Relaxed surfaces of BiHfLaCaO6 (R3)

Miller indices refer to the conventional cell with roughly a = 5.8 Å, c = 14.9 Å. A slab's termination, or an adsorbate's site, needn't be the most stable one. Unless it was free, the lattice is the bulk crystal's, which may come from another functional.

A (01-12) slab (3 Bi, 3 Ca, 3 Hf, 3 La and 18 O atoms), relaxed in r2SCAN with the first 10 atoms held:
30
Lattice="5.8671 0 0 0 6.0309 0 0 0 26.5831" pbc="T T F"
O 4.94 5.4 12.024
O 4.062 2.522 12.065
Ca 2.934 0.398 12.265
Hf 0 3.526 12.341
O 1.193 1.927 12.942
O 1.602 4.743 12.992
Bi 2.934 3.123 14.114
La 0 0.227 14.196
O 5.192 3.841 14.32
O 3.545 0.829 14.559
O 2.08 2.198 7.91
Ca 0.125 3.262 8.017
O 1.281 5.255 8.074
Hf 2.877 0.423 8.297
O 4.644 1.555 8.647
O 4.25 4.822 8.699
Bi 5.822 5.988 9.795
La 2.95 3.184 9.94
O 2.438 0.686 10.154
O 0.613 3.596 10.358
O 2.044 2.565 16.285
O 1.047 5.813 16.36
Ca 5.845 3.545 16.471
Hf 3.036 0.64 16.553
O 4.036 4.991 17.099
O 4.575 1.813 17.198
La 2.885 3.324 18.34
Bi 0.259 0.17 18.354
O 2.255 0.981 18.54
O 0.791 4.139 18.633

A (0001) slab (3 Bi, 3 Ca, 3 Hf, 3 La and 18 O atoms), relaxed in r2SCAN with the first 10 atoms held:
30
Lattice="5.8671 0 0 -2.9335 5.081 0 0 0 29.666" pbc="T T F"
La 0 3.387 12.81
O 4.127 0.298 13.512
O 1.129 1.358 13.512
O 3.545 3.424 13.512
Hf 2.934 1.694 14.497
Bi 0 0 15.16
O 2.258 0.234 15.87
O 4.536 1.839 15.87
O 2.007 3.009 15.87
Ca 0 3.387 16.856
O 3.561 0.044 8.511
O 1.191 1.975 8.511
O 4.049 3.062 8.511
La 0 0 8.729
Hf 0 3.387 9.449
Bi 2.934 1.694 9.917
O -0.519 1.793 10.711
O 1.64 3.736 10.711
O -1.122 4.634 10.711
Ca 0 0 12.008
La 2.934 1.694 17.92
O 0.593 1.721 18.463
O -1.74 3.707 18.463
O 1.146 4.734 18.463
Hf 0 0 19.635
Bi 0 3.387 20.015
O 1.722 0.223 20.729
O 4.812 1.38 20.729
O 2.266 3.478 20.729
Ca 2.934 1.694 21.663

A (10-14) slab (4 Bi, 4 Ca, 4 Hf, 4 La and 24 O atoms), relaxed in r2SCAN with the first 16 atoms held:
40
Lattice="5.8671 0 0 0 8.4139 0 0 0 27.4917" pbc="T T F"
O 0.612 0.318 11.791
O 5.192 4.285 11.785
Hf 0 2.296 12.025
Ca 0 6.422 12.134
La 2.934 8.345 12.379
Bi 2.934 4.052 12.495
O 4.062 1.981 13.017
O 2.007 6.142 13.153
O 1.193 2.835 13.645
O 4.536 7.084 13.846
O 3.545 4.409 14.805
O 2.258 8.376 14.798
Hf 2.934 6.387 15.038
Ca 2.934 2.099 15.147
La 0 4.022 15.392
Bi 0 8.144 15.508
O 4.953 6.65 8.192
O 2.342 0.016 8.672
O 3.306 4.531 8.881
Hf 3.159 6.556 9.093
Ca 2.93 2.265 9.191
Bi 0.223 8.179 9.387
La 5.678 4.388 9.479
O 1.197 6.33 10.04
O 4.912 2.17 10.054
O 4.097 6.996 10.739
O 1.552 2.945 10.764
O 5.072 1.863 16.033
O 1.125 6.064 16.02
O 4.103 6.947 16.647
O 1.797 2.797 16.95
O 0.452 0.017 17.704
O 5.267 4.001 17.75
Hf 5.8 2.044 18.053
Ca 0.03 6.103 18.138
La 2.682 8.125 18.382
Bi 2.77 3.442 18.77
O 4.045 1.694 18.94
O 2.016 6.279 19.115
O 1.314 2.088 19.497

A (11-20) slab (4 Bi, 4 Ca, 4 Hf, 4 La and 24 O atoms), relaxed in r2SCAN with the first 16 atoms held:
40
Lattice="6.0309 0 0 0.3232 8.4077 0 0 0 26.965" pbc="T T F"
O 3.841 4.373 11.41
Hf 3.526 2.394 12.085
La 0.227 4.248 12.085
Ca 3.575 6.521 12.085
Bi 6.3 8.371 12.085
O 3.683 0.408 12.697
O 5.699 6.322 13.214
O 1.927 2.995 13.278
O 4.743 3.044 13.687
O 2.546 6.28 14.092
O 0.664 0.169 14.343
La 3.081 0.045 15.018
Ca 0.398 2.317 15.018
Bi 3.123 4.167 15.018
Hf 0.672 6.597 15.018
O 0.829 4.612 15.63
O 4.147 2.226 8.25
O 2.783 6.341 8.619
O 0.891 0.123 8.749
La 3.244 0.245 9.019
Ca 0.212 2.238 9.095
Bi 3.165 4.029 9.258
Hf 0.937 6.596 9.364
O 0.734 4.51 9.504
O 5.133 7.31 10.312
O 2.344 2.188 10.408
O 5.339 2.124 11.132
O 1.616 6.717 11.165
O 2.477 2.134 16.021
O 5.136 7.272 16.208
O 1.912 7.24 16.598
O 5.299 2.173 17.015
O 3.753 4.328 17.565
Hf 3.294 2.301 17.825
La 0.236 4.202 17.941
Bi 6.192 8.278 17.973
Ca 3.579 6.554 18.053
O 3.721 0.383 18.353
O 5.768 6.343 18.776
O 1.726 2.792 18.876
